Relaxed point defects in FeGe2 (I4/mcm)

Each is one defect in a periodic cell, named by the atoms that it adds and removes. Nearby atoms may have rearranged, and its site needn't be the most stable one. Unless it was free, the lattice is the bulk crystal's, which may come from another functional.

As in place of one Fe atom (AsFe15Ge32, net moment 1.6 μB), relaxed in r2SCAN:
48
Lattice="5.9114 -5.9114 -4.9179 -5.9114 -5.9114 -4.9179 -5.9114 5.9114 -4.9179" pbc="T T T"
As -5.907 -5.908 -13.522
Ge -3.743 -6.853 -12.142
Ge -4.961 -3.746 -12.141
Fe -5.906 -5.908 -11.101
Fe -2.938 -2.965 -11.064
Fe -8.85 -2.941 -11.064
Ge -0.94 -9.657 -9.985
Ge -2.158 -0.942 -9.985
Ge -2.035 -6.819 -9.829
Ge -3.865 -4.988 -9.814
Ge -6.826 -3.868 -9.814
Ge -0.926 -3.87 -9.838
Ge -4.995 -2.037 -9.828
Ge -7.944 -0.929 -9.838
Fe -2.922 -8.892 -8.605
Fe -5.906 -5.908 -8.604
Fe 0.005 -5.909 -8.604
Fe -8.89 -2.924 -8.605
Fe -2.922 -2.925 -8.605
Fe -5.906 0.003 -8.604
Ge -0.926 -7.947 -7.371
Ge -3.865 -6.829 -7.395
Ge 2.045 -6.819 -7.381
Ge -2.034 -4.998 -7.38
Ge -4.986 -3.868 -7.395
Ge 0.937 -3.871 -7.371
Ge -6.817 -2.037 -7.381
Ge -3.868 -0.929 -7.371
Ge -7.944 0.935 -7.371
Ge -4.995 2.043 -7.38
Ge -0.94 -2.16 -7.224
Ge -2.158 0.947 -7.224
Fe -5.906 -5.908 -6.107
Fe 0.005 -5.909 -6.145
Fe 2.949 -2.965 -6.146
Fe -2.962 -2.941 -6.146
Fe -5.906 0.003 -6.145
Ge -3.743 -4.964 -5.067
Ge -4.961 3.752 -5.068
Ge 2.043 -4.977 -4.92
Ge -0.906 -3.869 -4.91
Ge -4.975 -2.035 -4.92
Ge 0.926 -2.038 -4.896
Ge -2.035 -0.917 -4.896
Ge -3.866 0.914 -4.91
Fe -2.979 -2.981 -3.687
Ge -0.915 -2.038 -2.477
Ge -2.035 0.923 -2.477

As in place of one Ge atom (AsFe16Ge31), relaxed in r2SCAN:
48
Lattice="5.9114 -5.9114 -4.9179 -5.9114 -5.9114 -4.9179 -5.9114 5.9114 -4.9179" pbc="T T T"
Fe -5.9 -5.9 -13.524
Ge -3.863 -6.821 -12.293
Ge -4.998 -3.872 -12.269
Fe -2.94 -8.858 -11.062
Fe -5.906 -5.912 -11.063
Fe -8.864 -2.953 -11.063
Fe -2.949 -2.952 -11.068
Ge -0.926 -9.797 -9.833
Ge -2.054 -6.814 -9.834
Ge -3.866 -4.992 -9.834
Ge -6.82 -3.868 -9.834
Ge -0.906 -3.872 -9.834
Ge -4.992 -2.038 -9.835
Ge -7.944 -0.913 -9.833
Ge -2.034 -0.914 -9.833
Fe -2.94 -8.858 -8.606
Fe -5.906 -5.912 -8.605
Fe 0.012 -5.928 -8.607
Fe -8.864 -2.953 -8.605
Fe -2.949 -2.952 -8.599
Fe -5.905 0.005 -8.599
Ge -0.914 -7.955 -7.35
Ge -3.863 -6.821 -7.375
Ge -2.035 -4.993 -7.375
Ge -4.998 -3.871 -7.4
Ge 0.92 -3.866 -7.378
Ge -6.825 -2.044 -7.401
Ge -0.909 -2.04 -7.372
Ge -3.848 -0.894 -7.425
Ge -7.947 0.919 -7.376
Ge -2.032 0.92 -7.364
Ge -4.992 2.045 -7.373
Ge 2.064 -6.805 -7.326
Fe 0.006 -5.906 -6.15
Fe -5.9 -5.899 -6.144
Fe -2.971 -2.946 -6.143
Fe -5.899 -0.016 -6.143
Ge -3.855 -5.013 -4.916
Ge 2.044 -4.991 -4.915
Ge -0.914 -3.863 -4.916
As -5.008 -2.052 -4.916
Ge 0.917 -2.04 -4.916
Ge -2.029 -0.903 -4.916
Ge -3.857 0.926 -4.916
Ge -4.994 3.869 -4.915
Fe -2.971 -2.946 -3.689
Ge -0.909 -2.039 -2.46
Ge -2.031 0.921 -2.469
